Relaxed structures from a DFT study of Cl on O's site in amorphous In-Ga-Zn oxide (In:Ga:Zn = 4:2:3)

They can include metastable forms and reference structures, such as a clean host or a free molecule. Learned potentials proposed many of the starting structures, and made any amorphous part.

A periodic cell (ClGa16In32O95Zn24, charge +1), relaxed in r2SCAN:
168
Lattice="13.0016 0 0 0 13.0016 0 0 0 13.0016" pbc="T T T"
In 5.089 2.022 0.145
O 7.781 8.596 0.297
In 7.408 10.634 0.277
O 9.533 6.247 0.425
Zn 9.555 4.244 0.641
O 1.312 12.526 0.627
O 12.31 1.76 0.722
O 4.407 7.993 0.795
O 3.194 2.426 0.937
O 5.795 5.127 0.938
O 11.032 11.962 0.905
Ga 2.164 3.94 1.006
Ga 4.1 9.773 1.187
O 2.883 5.579 1.284
Zn 1.448 6.937 1.401
O 12.516 7.174 1.366
Zn 12.572 12.946 1.411
Ga 4.523 6.327 1.532
O 5.564 10.823 1.503
O 10.481 9.434 1.634
O 5.934 1.103 1.75
In 8.836 7.753 1.921
In 7.958 1.009 1.968
Ga 12.394 3.061 1.973
O 10.941 4.186 2.04
O 8.079 11.67 2.044
O 8.293 3.221 2.167
O 2.657 10.283 2.156
Zn 4.983 12.551 2.309
O 0.95 3.901 2.39
Zn 9.953 11.323 2.433
Zn 1.931 12.032 2.401
Ga 11.869 8.456 2.468
In 6.682 4.493 2.879
O 7.685 6.358 2.946
O 3.27 0.15 3.136
O 2.117 7.477 3.239
O 5.013 6.29 3.298
O 9.477 0.819 3.351
Zn 11.073 5.68 3.366
O 10.524 7.535 3.393
O 0.177 12.385 3.353
O 12.953 9.498 3.497
Zn 3.646 2.043 3.607
O 8.2 9.064 3.574
Zn 1.933 9.316 3.625
O 12.114 2.389 3.728
In 9.924 2.887 3.698
O 5.148 3.236 3.728
In 7.011 10.792 3.773
O 5.573 12.245 4.154
In 6.594 7.448 4.341
O 10.535 11.089 4.309
O 12.735 5.75 4.407
Ga 12.379 11.015 4.358
Zn 0.419 0.954 4.54
In 0.52 3.881 4.548
In 3.431 6.713 4.534
O 5.683 9.326 4.525
O 1.909 2.364 4.642
O 9.882 4.757 4.592
In 9.703 8.757 4.987
O 6.922 4.545 5.056
In 3.6 12.323 5.112
O 2.768 10.249 5.189
In 9.786 12.944 5.3
O 4.358 1.416 5.538
Ga 5.737 3.034 5.511
O 7.918 11.852 5.481
O 9.893 2.106 5.729
Ga 8.527 5.197 5.702
Zn 6.348 0.049 5.79
O 8.278 7.114 5.785
O 4.923 7.171 5.918
O 1.774 0.092 6.027
O 11.999 0.413 5.979
Cl 2.415 5.113 6.101
In 12.694 6.774 6.137
O 11.356 8.279 6.147
O 12.852 10.756 6.167
In 4.833 9.459 6.394
O 6.842 1.787 6.481
O 12.798 3.334 6.536
In 2.672 1.988 6.649
Ga 11.494 2.107 6.716
O 1.337 7.951 6.695
Ga 1.757 9.781 6.673
O 4.903 11.718 6.767
O 9.304 9.682 6.883
O 5.073 3.766 7.115
Zn 5.338 5.684 7.131
Ga 0.411 12.398 7.09
O 8.736 4.385 7.32
Zn 8.371 11.323 7.415
O 9.316 0.059 7.46
In 8.635 2.246 7.494
In 11.446 9.749 7.614
In 8.025 8.093 7.661
O 3.311 9.213 7.801
O 6.337 9.271 7.807
O 12.397 5.92 7.981
O 1.525 11.056 7.988
O 2.04 3.017 8.29
O 6.83 6.407 8.296
O 3.714 1.035 8.371
O 10.623 2.298 8.433
In 0.396 4.178 8.45
In 2.423 7.308 8.413
Ga 4.682 12.504 8.421
O 12.815 0.268 8.566
In 5.551 2.36 8.641
O 4.167 6.176 8.682
In 10.738 0.211 9.103
O 6.197 0.338 9.08
O 10.856 11.085 9.1
In 8.09 5.047 9.208
O 12.233 8.634 9.22
O 9.275 7.972 9.312
O 7.965 10.797 9.309
O 7.531 2.966 9.376
Ga 2.514 10.373 9.414
In 11.161 6.834 9.451
O 1.816 5.55 9.705
O 4.223 11.195 9.682
Zn 2.703 1.975 9.813
In 6.049 9.996 9.751
Ga 3.559 4.901 9.922
Zn 5.735 6.841 9.862
O 9.934 5.293 9.967
O 4.234 3.23 10.105
Zn 10.66 3.555 10.133
O 2.207 8.607 10.085
O 12.542 3.65 10.239
In 9.651 9.833 10.259
Zn 7.478 12.478 10.261
Zn 0.481 12.722 10.304
O 9.046 0.559 10.425
O 1.43 11.15 10.708
O 5.297 8.425 10.759
O 11.763 0.536 11.107
O 1.541 1.253 11.114
O 7.251 5.947 11.119
In 0.285 8.581 11.097
O 12.322 6.646 11.232
In 8.139 2.279 11.368
O 4.433 5.785 11.381
Zn 0.925 5.591 11.521
O 6.427 11.284 11.528
In 12.873 2.348 11.779
In 3.556 7.983 11.808
O 10.369 8.527 11.839
Zn 4.489 11.658 11.751
O 9.871 3.224 11.973
Zn 8.503 7.259 12.017
O 6.391 3.192 12.082
Ga 5.991 5.011 12.126
O 9.425 10.989 12.082
O 4.194 0.44 12.199
In 10.124 0.033 12.302
O 1.668 7.356 12.415
O 1.05 3.99 12.548
O 3.41 10.167 12.471
O 12.732 9.912 12.591
Zn 1.487 10.867 12.632
Zn 2.423 0.877 12.833
Zn 11.286 6.888 12.843
Ga 10.912 10.065 12.943
O 8.348 0.865 12.962

A periodic cell (ClGa16In32O95Zn24, charge +1), relaxed in HSE06:
168
Lattice="13.0016 0 0 0 13.0016 0 0 0 13.0016" pbc="T T T"
In 5.082 2.001 0.139
O 7.78 8.602 0.327
In 7.382 10.622 0.292
O 9.537 6.261 0.457
O 1.315 12.527 0.625
O 12.324 1.771 0.727
Zn 9.552 4.253 0.659
O 4.383 7.991 0.79
O 3.191 2.447 0.869
O 5.801 5.135 0.941
O 11.034 11.957 0.888
Ga 2.151 3.942 1.004
Ga 4.079 9.772 1.177
O 2.88 5.577 1.272
Zn 1.458 6.946 1.392
O 12.531 7.209 1.357
O 5.535 10.831 1.45
Zn 12.572 12.948 1.403
Ga 4.518 6.325 1.519
O 10.493 9.429 1.62
O 5.948 1.094 1.73
In 8.83 7.758 1.94
In 7.961 1.037 1.957
Ga 12.405 3.064 1.983
O 8.065 11.655 2.046
O 10.949 4.18 2.053
O 8.286 3.245 2.173
O 2.658 10.286 2.164
Zn 5.013 12.54 2.322
O 0.97 3.874 2.414
Zn 9.948 11.305 2.412
Zn 1.947 12.046 2.393
Ga 11.867 8.463 2.472
In 6.679 4.503 2.882
O 7.663 6.379 2.954
O 3.292 0.141 3.155
O 2.127 7.477 3.249
O 5 6.291 3.286
O 0.192 12.389 3.349
O 9.437 0.86 3.36
Zn 11.082 5.672 3.391
O 10.53 7.528 3.387
O 12.937 9.509 3.506
O 8.24 9.074 3.59
Zn 1.919 9.316 3.621
Zn 3.661 2.026 3.668
O 12.113 2.397 3.733
In 9.926 2.896 3.701
O 5.17 3.222 3.746
In 7.065 10.795 3.824
O 5.582 12.206 4.161
O 10.545 11.161 4.285
O 12.735 5.729 4.446
In 6.578 7.434 4.354
Ga 12.374 11.034 4.357
Zn 0.417 0.949 4.546
In 3.428 6.685 4.523
In 0.516 3.864 4.568
O 9.86 4.755 4.589
O 5.748 9.326 4.573
O 1.905 2.356 4.676
In 9.695 8.68 5.009
O 6.909 4.576 5.051
In 3.607 12.301 5.116
O 2.767 10.241 5.191
In 9.788 12.964 5.287
Ga 5.764 3.051 5.524
O 7.932 11.877 5.491
O 4.362 1.391 5.56
O 9.904 2.106 5.73
Ga 8.517 5.189 5.708
Zn 6.34 0.059 5.78
O 8.268 7.104 5.802
O 4.915 7.162 5.898
O 1.785 0.066 6.042
O 12.011 0.422 5.976
Cl 2.428 5.108 6.089
In 12.709 6.769 6.159
O 11.353 8.251 6.161
O 12.826 10.755 6.169
In 4.848 9.452 6.407
O 6.868 1.796 6.451
O 12.777 3.344 6.546
In 2.671 1.948 6.66
Ga 11.494 2.099 6.726
O 1.334 7.946 6.725
Ga 1.775 9.767 6.678
O 4.902 11.709 6.771
O 9.3 9.662 6.861
O 5.107 3.765 7.129
Zn 5.341 5.696 7.145
Ga 0.402 12.381 7.084
O 8.705 4.366 7.314
Zn 8.413 11.322 7.415
O 9.331 0.069 7.453
In 8.64 2.24 7.486
In 11.436 9.738 7.606
In 8.019 8.093 7.67
O 3.32 9.209 7.79
O 6.324 9.235 7.83
O 12.413 5.919 7.993
O 1.509 11.033 7.983
O 2.022 3.002 8.265
O 6.84 6.403 8.319
O 3.721 1.034 8.379
O 10.614 2.289 8.433
In 0.396 4.173 8.447
In 2.436 7.322 8.424
Ga 4.689 12.507 8.416
O 12.789 0.244 8.553
In 5.552 2.364 8.652
O 4.165 6.191 8.684
In 10.726 0.209 9.104
O 6.198 0.348 9.066
O 10.817 11.08 9.067
In 8.084 5.03 9.204
O 12.216 8.64 9.221
O 9.298 7.991 9.279
O 7.952 10.779 9.302
O 7.53 2.961 9.383
In 11.16 6.84 9.438
Ga 2.508 10.398 9.416
O 1.829 5.55 9.702
O 4.236 11.19 9.665
Zn 2.701 1.993 9.803
In 6.042 9.988 9.752
Ga 3.571 4.915 9.921
O 9.935 5.299 9.902
Zn 5.744 6.83 9.892
O 4.232 3.242 10.083
Zn 10.663 3.572 10.128
O 2.189 8.633 10.072
O 12.546 3.645 10.233
In 9.648 9.83 10.249
Zn 7.473 12.466 10.244
Zn 0.475 12.765 10.296
O 9.035 0.554 10.432
O 1.481 11.233 10.7
O 5.278 8.427 10.755
O 11.744 0.558 11.105
O 1.524 1.298 11.11
O 7.262 5.933 11.134
In 0.279 8.552 11.08
O 12.306 6.648 11.225
In 8.148 2.281 11.374
O 4.457 5.776 11.374
Zn 0.913 5.584 11.504
O 6.435 11.265 11.526
In 12.86 2.365 11.788
In 3.548 8.004 11.805
O 10.337 8.519 11.832
Zn 4.494 11.644 11.752
O 9.842 3.273 11.957
O 6.386 3.171 12.09
Ga 6.001 4.992 12.133
Zn 8.499 7.256 12.052
O 9.431 10.98 12.066
O 4.196 0.428 12.196
In 10.122 0.007 12.289
O 1.673 7.355 12.386
O 12.716 9.916 12.52
O 3.39 10.158 12.464
O 0.993 4.013 12.583
Zn 1.467 10.881 12.605
Zn 2.419 0.878 12.807
Zn 11.284 6.902 12.851
Ga 10.906 10.052 12.925
O 8.396 0.893 12.973

A periodic cell (ClGa16In32O95Zn24, charge -1), relaxed in r2SCAN:
168
Lattice="13.0016 0 0 0 13.0016 0 0 0 13.0016" pbc="T T T"
O 7.876 8.551 0.216
O 9.483 6.194 0.324
In 7.495 10.607 0.273
In 5.177 1.909 0.385
Zn 9.533 4.18 0.615
O 12.38 1.834 0.744
O 1.347 12.543 0.654
O 4.475 7.969 0.776
O 5.856 5.18 0.881
O 11.101 12.007 0.853
Ga 2.24 3.932 1.028
O 3.246 2.395 1.11
O 3.013 5.535 1.226
Ga 4.169 9.731 1.205
Zn 12.608 0.021 1.45
O 12.537 7.131 1.386
Ga 4.583 6.35 1.613
Zn 1.496 6.814 1.57
O 10.599 9.448 1.622
O 5.686 10.71 1.581
In 9.017 7.78 1.839
O 6.029 0.947 1.958
In 8.078 0.882 1.986
Ga 12.445 3.177 1.96
O 10.946 4.25 2
O 8.186 11.622 1.997
O 8.335 3.144 2.1
O 2.839 10.265 2.308
O 0.967 4.089 2.369
Zn 10.066 11.356 2.418
Zn 1.931 11.941 2.421
Zn 4.959 12.412 2.413
Ga 11.971 8.458 2.488
In 6.756 4.484 2.8
O 7.987 6.236 2.833
O 3.244 0.171 3.095
O 9.779 0.805 3.166
O 2.425 7.3 3.234
O 5.3 6.389 3.301
O 0.195 12.485 3.338
Zn 11.018 5.73 3.383
O 8.294 9.053 3.442
Zn 3.613 2.077 3.46
O 10.599 7.624 3.463
O 0.072 9.425 3.545
In 9.972 2.879 3.632
O 5.135 3.267 3.616
O 12.204 2.52 3.719
Zn 2.133 9.15 3.715
In 7.045 10.729 3.78
In 6.976 7.413 4.214
O 10.677 11.036 4.232
O 5.341 11.874 4.254
O 12.687 5.904 4.415
Ga 12.662 11.013 4.4
Zn 0.457 1.085 4.551
In 0.546 4.05 4.566
O 10.002 4.685 4.64
O 1.998 2.572 4.654
In 3.782 6.778 4.773
O 7.09 4.283 4.94
O 6.07 9.132 4.882
In 9.847 9.038 4.96
O 1.842 10.831 5.034
O 7.915 12.262 4.961
In 3.413 12.35 5.109
In 9.902 12.928 5.208
O 4.419 1.329 5.409
Ga 5.729 2.988 5.393
O 3.299 8.754 5.431
Zn 6.258 0.056 5.632
O 9.794 2.091 5.66
Ga 8.588 5.055 5.715
O 8.371 6.933 5.765
O 12.01 0.624 5.933
O 1.761 0.331 6.123
In 12.487 6.847 6.19
O 12.403 11.088 6.227
Cl 1.986 5.462 6.378
O 11.156 8.387 6.447
O 12.672 3.512 6.507
Ga 2.005 9.689 6.537
O 8.634 9.718 6.517
O 6.725 1.76 6.586
In 2.848 2.169 6.617
Ga 11.407 2.249 6.638
In 4.955 9.527 6.552
O 4.754 11.657 6.819
O 4.821 3.664 6.918
Zn 5.106 5.646 6.868
Ga 0.384 12.482 7.028
O 0.866 8.261 7.074
O 8.73 4.264 7.34
O 9.348 0.001 7.386
In 8.597 2.133 7.475
In 8.019 8.008 7.556
Zn 8.907 11.16 7.692
In 12.173 9.731 7.794
O 1.29 10.87 7.939
O 3.28 9.241 7.964
O 12.29 5.968 8.051
O 6.734 6.221 8.075
O 6.152 8.858 8.119
O 1.978 3 8.278
O 3.759 1.032 8.353
O 10.586 2.268 8.389
In 0.354 4.212 8.434
In 5.569 2.316 8.528
O 4.035 6.229 8.547
In 2.208 7.347 8.493
Ga 4.699 12.469 8.476
O 12.828 0.243 8.579
O 10.714 11.005 8.835
In 10.785 0.197 9.057
O 6.217 0.278 9.127
In 7.981 4.995 9.177
O 9.213 7.899 9.281
O 7.484 2.896 9.372
Zn 5.605 7.107 9.368
Ga 2.472 10.336 9.392
O 8.021 10.639 9.419
In 11.067 6.769 9.536
O 12.055 8.676 9.552
O 1.755 5.541 9.708
O 4.26 11.147 9.724
Zn 2.734 2.02 9.772
Ga 3.53 4.935 9.829
O 4.285 3.293 9.946
In 6.094 9.936 9.928
O 9.82 5.212 9.986
Zn 10.605 3.501 10.123
O 12.493 3.576 10.204
O 2.079 8.612 10.207
Zn 7.539 12.39 10.227
In 9.849 9.676 10.267
Zn 0.567 12.818 10.291
O 9.074 0.532 10.374
O 1.644 11.353 10.682
O 5.303 8.278 10.809
O 11.799 0.527 11.098
O 1.63 1.317 11.145
O 7.088 5.757 11.053
O 12.294 6.454 11.278
In 8.047 2.225 11.356
O 4.206 5.693 11.411
In 0.191 8.435 11.355
Zn 0.986 5.544 11.578
O 6.447 11.277 11.587
Zn 4.471 11.656 11.736
In 12.903 2.348 11.775
In 3.536 7.874 11.843
O 10.752 8.601 11.911
O 9.814 3.118 11.966
O 9.534 10.952 12.037
O 6.275 3.089 12.128
Ga 5.772 4.903 12.053
Zn 8.072 6.963 12.146
In 10.118 0.03 12.252
O 4.245 0.38 12.397
O 1.652 7.263 12.517
O 3.461 10.14 12.509
O 1.147 3.92 12.55
Zn 1.608 10.936 12.58
O 12.924 9.997 12.692
O 8.286 0.776 12.923
Zn 2.459 0.898 12.89
Zn 11.255 6.824 12.87
Ga 11.082 10.161 12.971

A periodic cell (ClGa16In32O95Zn24, charge -1), relaxed in HSE06:
168
Lattice="13.0016 0 0 0 13.0016 0 0 0 13.0016" pbc="T T T"
O 7.875 8.558 0.25
In 7.458 10.59 0.295
In 5.152 1.905 0.36
O 9.507 6.219 0.36
Zn 9.533 4.197 0.635
O 12.386 1.838 0.74
O 1.353 12.531 0.655
O 4.46 7.963 0.774
O 11.095 11.996 0.845
O 5.843 5.167 0.897
Ga 2.221 3.933 1.029
O 3.237 2.406 1.059
O 3.001 5.532 1.235
Ga 4.152 9.726 1.198
Zn 12.609 0.011 1.426
O 12.558 7.162 1.376
Ga 4.574 6.345 1.613
Zn 1.514 6.841 1.562
O 10.604 9.437 1.605
O 5.66 10.71 1.562
O 6.039 0.946 1.903
In 9.01 7.782 1.862
In 8.075 0.906 1.964
Ga 12.438 3.163 1.973
O 10.946 4.237 2.02
O 8.163 11.621 1.996
O 8.324 3.16 2.116
O 2.822 10.261 2.288
O 0.971 4.043 2.389
Zn 10.046 11.329 2.396
Zn 1.938 11.95 2.43
Zn 4.983 12.42 2.417
Ga 11.972 8.463 2.487
In 6.746 4.489 2.816
O 7.96 6.254 2.839
O 3.26 0.167 3.107
O 9.725 0.825 3.189
O 2.426 7.313 3.244
O 5.291 6.404 3.298
O 0.191 12.48 3.336
Zn 11.01 5.724 3.414
Zn 3.61 2.07 3.513
O 10.601 7.626 3.456
O 8.304 9.058 3.462
O 0.066 9.441 3.539
In 9.958 2.884 3.642
O 5.147 3.244 3.631
O 12.186 2.513 3.729
Zn 2.146 9.166 3.725
In 7.066 10.732 3.814
In 6.962 7.419 4.223
O 10.661 11.043 4.224
O 5.372 11.892 4.254
O 12.677 5.876 4.446
Ga 12.621 11.018 4.378
Zn 0.442 1.071 4.561
In 0.529 4.027 4.582
O 9.968 4.68 4.643
O 1.976 2.557 4.679
In 3.779 6.778 4.772
O 7.075 4.283 4.942
O 6.09 9.144 4.898
In 9.859 9.034 4.963
O 1.905 10.831 5.046
O 7.935 12.216 5.02
In 3.433 12.352 5.114
In 9.89 12.94 5.208
O 4.396 1.33 5.434
Ga 5.731 2.983 5.41
O 3.319 8.743 5.445
Zn 6.277 0.03 5.67
O 9.791 2.087 5.667
Ga 8.564 5.05 5.725
O 8.34 6.922 5.774
O 11.994 0.607 5.934
O 1.76 0.312 6.133
In 12.522 6.845 6.202
O 12.434 11.068 6.206
Cl 1.984 5.438 6.38
O 11.202 8.392 6.412
O 12.659 3.496 6.519
Ga 2.019 9.688 6.539
O 8.669 9.689 6.528
O 6.73 1.75 6.583
In 2.825 2.142 6.63
Ga 11.4 2.231 6.647
In 4.957 9.528 6.552
O 4.787 11.662 6.819
O 4.846 3.656 6.94
Zn 5.106 5.64 6.865
Ga 0.384 12.463 7.025
O 0.897 8.246 7.071
O 8.687 4.25 7.343
O 9.349 0.004 7.392
In 8.593 2.134 7.475
In 8.018 8.002 7.558
Zn 8.907 11.156 7.682
In 12.175 9.731 7.781
O 1.278 10.85 7.941
O 12.3 5.965 8.048
O 3.289 9.256 7.963
O 6.748 6.231 8.103
O 6.159 8.869 8.113
O 1.951 2.977 8.268
O 3.765 1.031 8.36
O 10.573 2.259 8.388
In 0.354 4.212 8.43
In 5.566 2.319 8.536
O 4.029 6.239 8.545
In 2.219 7.352 8.49
Ga 4.707 12.475 8.476
O 12.802 0.207 8.572
O 10.715 10.996 8.827
In 10.771 0.196 9.055
O 6.215 0.289 9.128
In 7.974 4.989 9.19
O 9.245 7.925 9.246
Zn 5.585 7.143 9.336
O 7.476 2.898 9.383
Ga 2.473 10.34 9.388
O 8.01 10.643 9.413
In 11.082 6.79 9.522
O 12.09 8.671 9.527
O 1.769 5.542 9.702
O 4.274 11.148 9.712
Zn 2.733 2.029 9.77
Ga 3.545 4.951 9.835
O 4.275 3.301 9.932
O 9.831 5.236 9.918
In 6.094 9.944 9.922
Zn 10.607 3.529 10.121
O 12.495 3.572 10.196
O 2.093 8.614 10.193
In 9.841 9.688 10.249
Zn 7.537 12.392 10.225
Zn 0.557 12.826 10.289
O 9.07 0.535 10.381
O 1.662 11.372 10.67
O 5.303 8.293 10.797
O 11.786 0.54 11.096
O 1.611 1.332 11.14
O 7.131 5.735 11.094
O 12.299 6.477 11.268
In 0.212 8.434 11.324
In 8.057 2.238 11.364
O 4.239 5.7 11.405
Zn 0.986 5.552 11.566
O 6.455 11.262 11.592
Zn 4.475 11.648 11.733
In 12.899 2.36 11.775
In 3.55 7.881 11.838
O 10.723 8.599 11.876
O 9.782 3.185 11.95
O 9.544 10.948 12.018
O 6.274 3.079 12.133
Ga 5.793 4.9 12.068
In 10.122 0.002 12.238
Zn 8.095 6.966 12.177
O 4.237 0.379 12.374
O 1.67 7.273 12.491
O 3.457 10.131 12.501
O 1.114 3.938 12.563
O 12.907 9.993 12.634
Zn 1.599 10.933 12.565
O 8.342 0.808 12.925
Zn 2.451 0.893 12.873
Zn 11.269 6.854 12.866
Ga 11.072 10.141 12.947

A periodic cell (Ga16In32O96Zn24), relaxed in r2SCAN:
168
Lattice="13.0016 0 0 0 13.0016 0 0 0 13.0016" pbc="T T T"
In 5.129 2.012 0.19
O 7.766 8.593 0.33
In 7.295 10.581 0.404
O 9.533 6.204 0.494
Zn 9.555 4.21 0.629
O 1.314 12.497 0.592
O 12.415 1.762 0.727
O 4.402 7.951 0.84
O 11.005 11.999 0.918
Ga 2.2 3.921 1.014
O 5.75 5.119 0.964
O 3.232 2.389 1.051
Ga 4.018 9.72 1.153
O 2.867 5.575 1.258
O 12.506 7.153 1.408
Zn 12.574 12.932 1.406
Zn 1.438 6.918 1.45
O 5.444 10.813 1.458
Ga 4.484 6.303 1.637
O 10.473 9.437 1.611
O 5.99 1.063 1.77
In 8.022 0.971 1.927
In 8.804 7.711 1.938
Ga 12.454 3.046 1.995
O 10.977 4.144 2.033
O 2.501 10.224 2.021
O 8.317 3.209 2.09
O 8.066 11.647 2.08
O 0.978 3.946 2.391
Zn 9.969 11.294 2.426
Zn 1.958 12.029 2.382
Zn 5.049 12.514 2.358
Ga 11.849 8.475 2.468
In 6.694 4.431 2.839
O 7.567 6.346 2.924
O 3.297 0.132 3.124
O 9.552 0.881 3.3
Zn 11.118 5.68 3.324
O 2.164 7.454 3.267
O 0.233 12.455 3.341
Zn 3.642 2.051 3.445
O 4.863 6.195 3.423
O 10.512 7.516 3.378
O 8.223 9.036 3.537
O 12.915 9.501 3.544
Zn 1.911 9.288 3.588
In 9.946 2.92 3.656
O 5.172 3.179 3.657
O 12.22 2.433 3.776
In 7.153 10.766 3.969
O 5.596 12.134 4.184
Ga 12.421 11.09 4.337
O 10.595 11.232 4.295
O 12.744 5.837 4.385
In 6.49 7.351 4.375
O 9.891 4.775 4.547
Zn 0.492 1.037 4.558
In 0.578 4.001 4.575
O 2.097 2.629 4.683
In 3.269 6.577 4.744
O 5.797 9.294 4.682
O 7.01 4.329 5.018
In 9.62 8.552 5.029
O 2.724 10.319 5.079
In 3.645 12.304 5.112
In 9.861 0.03 5.276
Ga 5.746 2.937 5.443
O 7.994 12.038 5.441
O 4.487 1.31 5.469
O 9.903 2.171 5.713
Ga 8.545 5.087 5.722
Zn 6.355 0.038 5.844
O 8.207 6.954 5.755
O 1.837 0.244 5.952
O 12.085 0.572 6.032
O 4.943 7.071 5.954
O 12.967 10.934 6.131
In 12.827 6.836 6.155
O 1.953 6.134 6.314
O 11.211 8.184 6.29
O 12.739 3.571 6.522
In 4.945 9.379 6.52
In 2.898 2.119 6.607
O 8.698 9.578 6.586
Ga 1.84 9.939 6.642
O 6.795 1.798 6.652
Ga 11.513 2.257 6.687
O 4.949 11.628 6.816
O 4.821 3.644 6.949
Zn 5.237 5.532 7.11
Ga 0.523 12.54 7.07
O 0.755 8.522 7.167
O 8.781 4.36 7.371
O 9.338 0.131 7.453
In 8.675 2.241 7.536
Zn 8.718 11.267 7.465
In 7.948 7.961 7.638
O 3.252 9.063 7.622
In 11.919 9.641 7.601
O 1.797 11.242 7.963
O 12.552 6.097 8.098
O 1.967 2.931 8.222
O 6.791 6.201 8.235
In 2.276 7.19 8.227
O 6.116 8.851 8.168
O 3.769 0.995 8.33
O 10.699 2.305 8.426
In 0.452 4.252 8.453
Ga 4.685 12.424 8.467
O 12.868 0.152 8.631
In 5.594 2.285 8.593
O 4.111 6.15 8.641
O 10.662 11.022 8.559
In 10.807 0.189 9.036
O 6.184 0.257 9.172
O 9.249 7.86 9.242
In 8.095 5.033 9.3
O 8.011 10.702 9.315
O 7.529 2.934 9.393
Ga 2.516 10.296 9.427
In 11.15 6.811 9.505
Zn 5.609 7.12 9.463
O 11.936 8.819 9.558
Zn 2.712 1.962 9.74
O 1.84 5.479 9.734
O 4.235 11.095 9.72
Ga 3.602 4.903 9.944
In 6.136 9.97 9.938
O 4.259 3.212 9.996
O 9.98 5.221 9.976
O 2.228 8.497 9.989
In 9.852 9.717 10.09
Zn 10.707 3.491 10.152
O 12.593 3.631 10.236
Zn 7.584 12.419 10.215
O 9.118 0.554 10.37
Zn 0.544 12.647 10.366
O 1.329 10.958 10.708
O 5.389 8.327 10.88
O 11.827 0.51 11.088
O 1.619 1.194 11.094
In 0.373 8.538 11.143
O 7.339 5.892 11.191
O 12.351 6.612 11.267
In 8.129 2.242 11.369
O 4.38 5.722 11.444
Zn 0.943 5.538 11.525
O 6.487 11.295 11.603
In 12.945 2.306 11.755
In 3.605 7.847 11.807
O 9.724 10.964 11.82
Zn 4.513 11.632 11.803
O 10.265 8.388 11.867
O 9.881 3.154 11.979
Zn 8.515 7.251 12.032
O 6.391 3.198 12.106
Ga 5.998 5.052 12.136
O 4.232 0.417 12.258
In 10.17 13 12.252
O 1.694 7.334 12.433
O 3.409 10.108 12.411
O 1.147 3.919 12.52
O 12.737 9.795 12.683
Zn 1.482 10.78 12.69
O 8.345 0.772 12.908
Zn 2.457 0.85 12.853
Zn 11.279 6.856 12.866
Ga 10.905 9.965 12.884
